Relaxed surfaces of Ta12N20Na5 (C2/m)

Miller indices refer to the conventional cell with roughly a = 26.8 Å, b = 3.1 Å, c = 10.8 Å, beta = 100.3°. A slab's termination, or an adsorbate's site, needn't be the most stable one. Unless it was free, the lattice is the bulk crystal's, which may come from another functional.

A (001) slab (40 N, 10 Na and 24 Ta atoms), relaxed in r2SCAN:
74
Lattice="6.2222 0 0 1.5555 13.4451 0 0 0 25.4651" pbc="T T F"
Na 4.664 0.792 7.371
Na 3.094 3.677 7.535
Na 6.237 3.699 7.516
Na 3.117 8.993 7.844
Na 6.223 9.009 7.832
N 1.557 4.577 9.149
N 3.129 1.943 9.215
N 6.199 1.922 9.16
N 4.667 4.571 9.167
N 3.12 12.602 9.206
N 6.216 12.635 9.162
N 3.115 7.365 9.431
N 6.221 7.369 9.403
N 1.561 9.963 9.373
N 4.667 9.976 9.384
Ta 0.019 0.126 10.004
Ta 3.102 0.126 10.025
Ta 6.222 5.572 10.04
Ta 3.115 5.543 10.056
Ta 6.236 10.815 10.349
Ta 1.535 2.744 10.365
Ta 4.69 2.758 10.422
Ta 3.117 10.822 10.359
Ta 1.564 8.152 10.725
Ta 4.666 8.152 10.736
N 1.542 0.973 11.371
N 4.683 0.964 11.378
N 1.543 6.232 11.428
N 4.683 6.238 11.436
N 6.238 3.725 11.494
N 3.101 3.771 11.501
N 3.111 9.144 11.526
N 6.229 9.153 11.511
N 1.542 11.918 11.485
N 4.676 11.961 11.507
Ta 1.508 4.576 12.728
Ta 4.717 4.567 12.724
Ta 3.061 12.871 12.741
Ta 6.27 12.862 12.738
N 4.667 8.294 13.939
N 3.121 0.222 13.964
N 6.206 0.268 13.971
N 3.101 5.477 13.958
N 6.236 5.519 13.98
N 1.548 8.285 13.954
N 3.094 11.2 14.029
N 6.234 11.206 14.037
N 1.539 3.028 14.087
N 4.681 3.019 14.094
Ta 3.111 9.286 14.729
Ta 6.214 9.286 14.741
Ta 1.532 1.235 15.043
Ta 4.687 1.249 15.1
Ta 1.542 6.623 15.116
Ta 4.66 6.616 15.106
Ta 3.12 3.867 15.44
Ta 1.555 11.866 15.425
Ta 4.663 11.895 15.409
Ta 6.203 3.867 15.461
N 4.663 10.073 16.034
N 3.111 7.462 16.081
N 6.216 7.475 16.092
N 1.557 10.068 16.062
N 3.093 2.05 16.25
N 6.245 2.071 16.305
N 1.562 4.803 16.303
N 4.657 4.836 16.259
N 3.111 12.867 16.298
N 6.221 12.861 16.316
Na 1.555 8.429 17.633
Na 4.661 8.445 17.621
Na 3.128 0.316 17.93
Na 6.208 0.293 17.949
Na 1.559 3.2 18.094

A (001) slab (20 N, 5 Na and 12 Ta atoms), relaxed in r2SCAN with the first 12 atoms held:
37
Lattice="3.1111 0 0 1.5555 13.4451 0 0 0 25.3214" pbc="T T F"
N 1.556 0.963 11.424
N 1.556 6.277 11.372
N 3.111 9.043 11.387
N 3.111 3.768 11.484
N 1.556 11.863 11.518
Ta 1.556 4.639 12.702
Ta 3.111 12.799 12.764
N 3.111 5.575 13.947
N 3.111 0.225 13.981
N 1.556 3.03 14.041
N 1.556 8.395 14.078
N 3.111 11.16 14.093
Na 1.556 1.05 7.477
Na 3.111 3.802 7.48
Na 1.556 11.664 7.56
Na 3.111 8.87 7.685
N 3.111 1.938 9.133
N 1.556 4.561 9.125
N 3.111 12.641 9.141
N 3.111 7.299 9.269
N 1.556 9.989 9.29
Ta 3.111 5.535 10
Ta 3.111 0.144 10.171
Ta 1.556 2.715 10.369
Ta 3.111 10.827 10.377
Ta 1.556 8.15 10.547
Ta 3.111 9.343 14.88
Ta 1.556 1.245 15.135
Ta 1.556 6.658 15.154
Ta 3.111 3.884 15.43
Ta 1.556 11.937 15.531
N 3.111 2.067 16.156
N 1.556 4.847 16.216
N 3.111 7.447 16.165
N 1.556 10.133 16.205
N 3.111 12.928 16.267
Na 1.556 8.413 17.671

A (101) slab (60 N, 15 Na and 36 Ta atoms), relaxed in r2SCAN:
111
Lattice="3.1111 0 0 0 30.7458 0 0 0 30.7076" pbc="T T F"
N 0 9.834 7.574
Na 1.556 3.324 8.385
N 1.556 7.112 8.396
Ta 1.556 10.845 8.488
Ta 0 8.261 8.774
N 0 20.06 8.948
N 0 12.278 8.952
N 0 4.705 9.498
N 1.556 17.398 9.784
Na 1.556 29.113 9.763
N 1.556 9.547 9.873
Ta 1.556 21.215 9.882
Ta 1.556 13.29 9.989
Ta 1.556 5.84 10.142
Ta 0 18.638 10.201
N 1.556 2.274 10.406
N 0 22.354 10.442
N 0 14.694 10.609
Na 0 26.499 10.633
N 0 7.287 10.777
N 0 30.34 11.126
N 1.556 19.834 11.246
Ta 1.556 16.165 11.333
Ta 0 3.462 11.372
Ta 1.556 0.809 11.647
N 1.556 12.32 11.639
Na 1.556 23.748 11.636
Ta 1.556 8.509 11.735
N 1.556 4.663 11.785
N 1.556 27.837 11.985
N 0 17.169 12.105
N 0 9.732 12.541
Ta 0 13.578 12.612
N 0 1.924 12.71
Na 0 21.266 12.675
N 0 25.278 12.86
Ta 0 29.033 12.892
N 1.556 14.766 13.13
Ta 1.556 11.035 13.269
Na 1.556 18.749 13.356
N 1.556 7.372 13.48
Ta 1.556 26.466 13.464
N 1.556 30.332 13.606
N 1.556 22.816 13.941
N 0 12.254 14.115
Na 0 16.226 14.389
N 0 27.671 14.424
Ta 0 0.773 14.485
N 0 4.765 14.483
Ta 0 8.588 14.463
Ta 0 23.889 14.666
N 0 20.222 14.82
Ta 1.556 5.969 14.95
N 1.556 9.749 15.083
N 1.556 25.321 15.348
N 1.556 2.087 15.359
Na 1.556 13.704 15.354
N 1.556 17.659 15.625
Ta 1.556 21.439 15.758
N 0 7.186 15.887
Ta 0 3.519 16.042
Ta 0 18.82 16.244
N 0 22.643 16.224
Ta 0 26.635 16.222
Na 0 11.182 16.318
N 0 30.483 16.283
N 0 15.154 16.592
N 1.556 4.592 16.766
N 1.556 27.822 17.101
Ta 1.556 0.942 17.244
N 1.556 20.036 17.227
Na 1.556 8.659 17.352
Ta 1.556 16.373 17.439
N 1.556 12.642 17.577
N 0 2.13 17.848
Ta 0 29.121 17.816
Na 0 6.142 18.032
N 0 25.484 17.998
Ta 0 13.83 18.095
N 0 17.676 18.166
N 0 10.239 18.603
N 1.556 30.317 18.723
N 1.556 22.745 18.923
Ta 1.556 18.899 18.973
Na 1.556 3.66 19.072
N 1.556 15.088 19.069
Ta 1.556 26.599 19.06
Ta 0 23.946 19.336
Ta 1.556 11.243 19.375
N 1.556 7.574 19.462
N 0 27.813 19.582
N 0 20.121 19.93
Na 0 0.909 20.075
N 0 12.714 20.098
N 0 5.054 20.265
N 1.556 25.134 20.302
Ta 0 8.77 20.507
Ta 1.556 21.568 20.565
Ta 1.556 14.118 20.718
Ta 1.556 6.193 20.826
N 1.556 17.861 20.835
N 1.556 10.01 20.924
Na 1.556 29.041 20.944
N 0 22.703 21.21
N 0 7.348 21.759
N 0 15.13 21.756
Ta 0 19.147 21.934
Ta 1.556 16.563 22.22
N 1.556 20.296 22.312
Na 1.556 24.084 22.323
N 0 17.574 23.133

A (51-3) slab (100 N, 25 Na and 60 Ta atoms), relaxed in r2SCAN:
185
Lattice="14.2114 0 0 -6.9968 13.8676 0 0 0 24.4301" pbc="T T F"
N 0.912 4.019 7.306
N 9.194 0.953 7.362
Na 10.475 3.426 7.426
Na 8.949 6.081 7.416
Na 7.591 8.963 7.447
Na 11.865 0.632 7.459
N 7.882 3.828 7.501
N 6.474 6.575 7.493
N -0.385 7.069 7.476
N 5.126 9.354 7.503
N -3.153 12.577 7.474
Na 6.199 11.749 7.56
N 3.741 12.191 7.58
N 1.28 10.861 7.715
N 0.118 0.181 7.777
N 5.456 2.439 7.765
Ta 6.08 4.654 7.765
N 4.073 5.371 7.802
N -2.756 5.671 7.769
Ta 4.681 7.396 7.795
Ta -2.32 7.571 7.84
N 2.538 8.27 7.777
N -4.145 8.617 7.813
N -1.572 9.69 7.83
Ta 3.405 10.206 7.847
Ta 1.959 12.891 7.787
N 2.684 1.285 7.934
Ta 7.534 1.912 7.853
N -1.377 2.882 7.948
Ta -0.626 5.042 7.872
Ta 0.472 8.919 7.935
Ta -5.09 13.174 7.896
N -0.364 13.762 7.927
Ta 4.702 0.55 7.998
Ta 0.789 2.246 7.999
Ta -3.381 10.575 8.048
N -5.505 11.209 8.002
N 5.998 4.583 9.71
Ta 3.754 5.26 9.694
N 4.532 7.323 9.71
N 7.442 1.897 9.798
N -0.895 4.918 9.77
N -2.362 7.681 9.767
N 3.256 10.13 9.779
N 1.817 12.976 9.755
Na 9.826 1.386 9.899
Ta -1.439 2.857 9.855
Na 6.938 6.795 9.935
Ta 2.458 8.138 9.881
Ta 9.744 8.253 9.883
Ta 1.163 10.83 9.906
N -5.016 13.174 9.903
Ta -0.133 13.475 9.943
Ta -0.021 0.133 10.049
N 4.776 0.631 9.954
N 0.632 2.309 10.007
Na 8.507 4.15 9.979
N 0.456 8.644 9.957
Na 5.585 9.631 9.956
Ta -1.38 9.67 10.006
N -3.537 10.374 9.987
Ta 8.455 11.249 10.017
Na 4.226 12.419 9.967
N 12.159 0.819 10.13
Ta 2.575 1.326 10.099
Ta 5.53 2.67 10.113
Ta -2.77 5.553 10.099
N 2.031 6.085 10.086
N 9.385 6.375 10.054
N 7.938 9.152 10.091
N -0.823 11.634 10.079
N 3.497 3.27 10.157
N 10.879 3.617 10.17
N 6.559 11.844 10.17
N 3.953 5.347 12.046
N 11.265 5.625 12.048
N 2.486 8.059 12.018
N 9.817 8.44 11.982
Ta 0.542 8.848 12.03
N -0.304 13.676 11.998
Ta 11.969 0.778 12.102
Ta 0.658 2 12.117
N 5.403 2.592 12.051
Ta 1.828 6.075 12.059
Na 4.848 7.526 12.14
Ta 7.773 8.926 12.145
N 1.148 10.893 12.106
N 14.132 0.089 12.21
Ta 4.689 0.387 12.218
Na 7.797 2.066 12.242
N -1.527 9.705 12.154
Na 3.504 10.373 12.188
N 8.566 11.138 12.162
Ta 6.612 12.053 12.212
N -2.831 12.351 12.22
Na 2.152 13.154 12.215
N 2.735 1.302 12.268
N 10.153 1.546 12.325
N 12.828 2.735 12.276
Ta 3.528 3.514 12.285
Na 6.453 4.913 12.29
Ta -3.569 10.439 12.313
Ta -0.668 11.662 12.328
Ta 10.759 3.592 12.4
N 1.484 3.999 12.448
N 8.815 4.38 12.412
Ta 9.473 6.364 12.371
N 0.036 6.814 12.382
N 7.348 7.093 12.384
N 5.898 9.848 12.379
N 4.608 12.632 12.432
N 4.742 0.596 14.26
N 3.363 3.288 14.339
N 9.27 6.355 14.344
Ta -0.14 6.887 14.331
N 0.422 8.823 14.26
N 7.804 9.169 14.273
Ta 5.771 9.769 14.318
Ta -5.485 11.113 14.331
N -0.858 11.621 14.3
N 12.124 0.806 14.351
Ta 2.846 1.19 14.414
N 0.627 2.066 14.443
Ta 12.681 2.77 14.424
N 1.916 6.065 14.376
N -3.542 10.13 14.423
Ta -2.89 12.307 14.381
Na 7.075 0.021 14.463
Ta 10.138 1.61 14.524
Na 5.716 2.809 14.474
N 10.845 3.795 14.473
Ta 1.557 4.187 14.547
Ta 8.843 4.301 14.55
Na 4.363 5.644 14.495
Na 2.794 8.29 14.452
Na 1.475 11.054 14.531
N 6.525 11.808 14.476
Ta 4.437 12.832 14.487
N -4.891 13.133 14.527
Ta -1.471 9.583 14.575
N 3.859 10.542 14.632
N 8.045 2.31 14.651
N -0.548 4.759 14.663
N 6.769 5.116 14.72
Ta 7.547 7.179 14.736
N -2.015 7.521 14.66
N 5.303 7.857 14.72
N 2.487 13.331 14.675
N 2.595 1.231 16.428
Ta 0.47 1.865 16.382
Ta -3.699 10.194 16.431
Ta 6.599 11.889 16.432
Ta 10.829 3.52 16.496
N -1.533 9.557 16.482
N -5.594 11.155 16.496
N 4.668 12.546 16.503
Ta -4.817 13.133 16.534
Ta 7.896 2.234 16.583
N -1.338 2.749 16.6
N 1.235 3.823 16.617
Ta -0.591 4.869 16.591
Ta 6.62 5.044 16.636
N 7.228 7.069 16.628
Ta -2.284 7.398 16.559
Ta 3.767 10.527 16.577
Ta 2.345 13.417 16.643
N 10.021 1.579 16.715
N 8.763 4.169 16.653
N -0.154 6.769 16.661
Ta 5.221 7.785 16.666
N 5.845 10.001 16.665
N -3.028 12.259 16.654
N 7.56 0.248 16.85
Na 5.102 0.691 16.87
N 6.175 3.085 16.927
N 4.827 5.865 16.937
N 3.419 8.612 16.929
Na 3.71 3.477 16.983
N -2.525 5.37 16.954
Na 2.352 6.358 17.014
Na 0.826 9.014 17.004
Na -0.564 11.807 16.971
N -6.754 13.73 16.956
N -3.823 8.42 17.124
N 2.107 11.487 17.068

A (201) slab (40 N, 10 Na and 24 Ta atoms), relaxed in r2SCAN:
74
Lattice="3.1111 0 0 1.5555 18.6898 0 0 0 29.5878" pbc="T T F"
Na 1.556 17.716 7.047
N 3.111 1.35 7.391
N 1.556 9.15 7.776
Ta 1.556 2.43 7.973
N 3.111 4.042 8.122
Ta 3.111 10.56 8.337
N 1.556 11.787 8.538
Ta 1.556 5.255 8.936
N 3.111 17.755 8.932
N 3.111 6.739 9.174
Na 3.111 13.571 9.279
Ta 1.556 8.223 9.422
Ta 3.111 0.341 9.684
N 1.556 1.689 9.721
N 3.111 9.607 10.032
N 1.556 15.288 10.212
Ta 3.111 16.481 10.505
N 1.556 4.801 10.759
Na 1.556 11.401 11.019
N 1.556 17.941 11.258
Ta 3.111 6.181 11.507
N 1.556 7.451 11.634
N 3.111 13.171 11.836
N 3.111 2.503 12.316
Ta 1.556 14.334 12.437
Na 3.111 9.218 12.506
N 3.111 15.955 12.61
Ta 1.556 3.608 12.742
N 3.111 5.224 13.146
Ta 1.556 17.384 13.345
N 1.556 10.867 13.363
N 1.556 0.126 13.658
Ta 3.111 12.208 13.817
Na 1.556 7.01 14.147
Ta 3.111 1.463 14.232
N 1.556 13.681 14.302
N 1.556 2.928 14.612
N 3.111 8.708 14.975
N 1.556 16.645 15.286
Na 3.111 4.626 15.44
Ta 1.556 10.172 15.356
Ta 3.111 18.118 15.771
N 3.111 11.509 15.929
N 3.111 0.769 16.225
Ta 1.556 12.942 16.243
N 1.556 6.411 16.442
Ta 3.111 8.028 16.845
N 3.111 14.37 16.978
Na 1.556 2.418 17.082
Ta 1.556 15.991 17.151
N 1.556 9.133 17.272
N 3.111 17.155 17.752
N 3.111 4.185 17.953
Ta 1.556 5.455 18.081
N 1.556 12.384 18.33
Na 3.111 0.234 18.569
N 3.111 6.835 18.829
Ta 3.111 13.845 19.083
N 1.556 15.038 19.376
N 1.556 2.029 19.555
N 3.111 9.947 19.867
Ta 1.556 11.295 19.903
Ta 3.111 3.413 20.166
Na 3.111 16.754 20.309
N 1.556 4.897 20.414
Ta 3.111 6.381 20.652
N 3.111 12.57 20.656
N 1.556 18.539 21.05
Ta 1.556 1.076 21.251
N 1.556 7.594 21.465
Ta 3.111 9.206 21.615
N 3.111 2.486 21.811
N 1.556 10.286 22.197
Na 1.556 12.609 22.54

A (001) slab with O added as an adsorbate (40 N, 10 Na, 1 O and 24 Ta atoms), relaxed in r2SCAN with the first 49 atoms held:
75
Lattice="6.2222 0 0 1.5555 13.4451 0 0 0 25.4651" pbc="T T F"
Na 4.664 0.792 6.121
Na 3.094 3.677 6.285
Na 6.237 3.699 6.266
Na 3.117 8.993 6.594
Na 6.223 9.009 6.582
N 6.199 1.922 7.91
N 1.557 4.577 7.899
N 4.667 4.571 7.917
N 6.216 12.635 7.912
N 3.129 1.943 7.965
N 3.12 12.602 7.956
N 1.561 9.963 8.123
N 4.667 9.976 8.134
N 3.115 7.365 8.181
N 6.221 7.369 8.153
Ta 0.019 0.126 8.754
Ta 3.102 0.126 8.775
Ta 3.115 5.543 8.806
Ta 6.222 5.572 8.79
Ta 1.535 2.744 9.115
Ta 3.117 10.822 9.109
Ta 6.236 10.815 9.099
Ta 4.69 2.758 9.172
Ta 1.564 8.152 9.475
Ta 4.666 8.152 9.486
N 1.542 0.973 10.121
N 4.683 0.964 10.128
N 6.238 3.725 10.244
N 1.543 6.232 10.178
N 4.683 6.238 10.186
N 1.542 11.918 10.235
N 3.101 3.771 10.251
N 3.111 9.144 10.276
N 6.229 9.153 10.261
N 4.676 11.961 10.257
Ta 1.508 4.576 11.477
Ta 4.717 4.567 11.474
Ta 3.061 12.871 11.491
Ta 6.27 12.862 11.488
N 3.121 0.222 12.714
N 6.206 0.267 12.721
N 3.101 5.477 12.708
N 6.236 5.519 12.73
N 1.548 8.285 12.704
N 4.667 8.294 12.689
N 1.539 3.028 12.837
N 4.681 3.019 12.844
N 3.094 11.2 12.779
N 6.234 11.206 12.787
Ta 3.112 9.236 13.497
Ta 6.213 9.304 13.487
Ta 4.705 1.348 13.789
Ta 1.514 1.37 13.764
Ta 1.501 6.579 13.829
Ta 4.706 6.585 13.851
Ta 3.145 3.868 14.143
Ta 1.563 11.872 14.205
Ta 4.655 11.906 14.184
N 6.215 7.449 14.843
N 3.114 7.477 14.795
N 1.536 10.065 14.806
N 4.68 10.071 14.779
N 3.104 2.054 14.947
N 6.222 1.984 15.077
N 1.643 4.875 15.076
N 3.11 12.82 15.097
N 6.22 12.837 15.08
N 4.555 4.87 15.193
Ta 6.246 3.89 15.588
Na 1.551 8.441 16.372
Na 4.661 8.443 16.372
Na 3.106 0.431 16.54
Na 6.227 0.334 16.635
Na 2.658 4.824 17.136
O 6.526 3.867 17.366

A (001) slab (40 N, 10 Na and 24 Ta atoms), relaxed in r2SCAN with the first 49 atoms held:
74
Lattice="6.2222 0 0 1.5555 13.4451 0 0 0 25.4651" pbc="T T F"
Na 4.664 0.792 6.121
Na 3.094 3.677 6.285
Na 6.237 3.699 6.266
Na 3.117 8.993 6.594
Na 6.223 9.009 6.582
N 6.199 1.922 7.91
N 1.557 4.577 7.899
N 4.667 4.571 7.917
N 6.216 12.635 7.912
N 3.129 1.943 7.965
N 3.12 12.602 7.956
N 1.561 9.963 8.123
N 4.667 9.976 8.134
N 3.115 7.365 8.181
N 6.221 7.369 8.153
Ta 0.019 0.126 8.754
Ta 3.102 0.126 8.775
Ta 3.115 5.543 8.806
Ta 6.222 5.572 8.79
Ta 1.535 2.744 9.115
Ta 3.117 10.822 9.109
Ta 6.236 10.815 9.099
Ta 4.69 2.758 9.172
Ta 1.564 8.152 9.475
Ta 4.666 8.152 9.486
N 1.542 0.973 10.121
N 4.683 0.964 10.128
N 6.238 3.725 10.244
N 1.543 6.232 10.178
N 4.683 6.238 10.186
N 1.542 11.918 10.235
N 3.101 3.771 10.251
N 3.111 9.144 10.276
N 6.229 9.153 10.261
N 4.676 11.961 10.257
Ta 1.508 4.576 11.477
Ta 4.717 4.567 11.474
Ta 3.061 12.871 11.491
Ta 6.27 12.862 11.488
N 3.121 0.222 12.714
N 6.206 0.267 12.721
N 3.101 5.477 12.708
N 6.236 5.519 12.73
N 1.548 8.285 12.704
N 4.667 8.294 12.689
N 1.539 3.028 12.837
N 4.681 3.019 12.844
N 3.094 11.2 12.779
N 6.234 11.206 12.787
Ta 3.115 9.244 13.504
Ta 6.212 9.299 13.493
Ta 1.518 1.345 13.77
Ta 4.701 1.348 13.795
Ta 1.503 6.589 13.824
Ta 4.708 6.576 13.82
Ta 3.106 3.832 14.099
Ta 1.559 11.874 14.209
Ta 4.658 11.912 14.191
N 3.115 7.463 14.804
N 6.215 7.454 14.829
N 1.54 10.065 14.816
N 4.676 10.073 14.784
N 3.105 2.04 14.928
N 6.223 1.991 15.095
N 4.579 4.864 15.147
N 3.11 12.838 15.091
N 6.22 12.839 15.085
N 1.646 4.859 15.162
Ta 6.223 3.89 15.453
Na 1.542 8.401 16.37
Na 4.675 8.435 16.357
Na 3.111 0.502 16.577
Na 6.223 0.367 16.673
Na 3.122 5.125 16.991
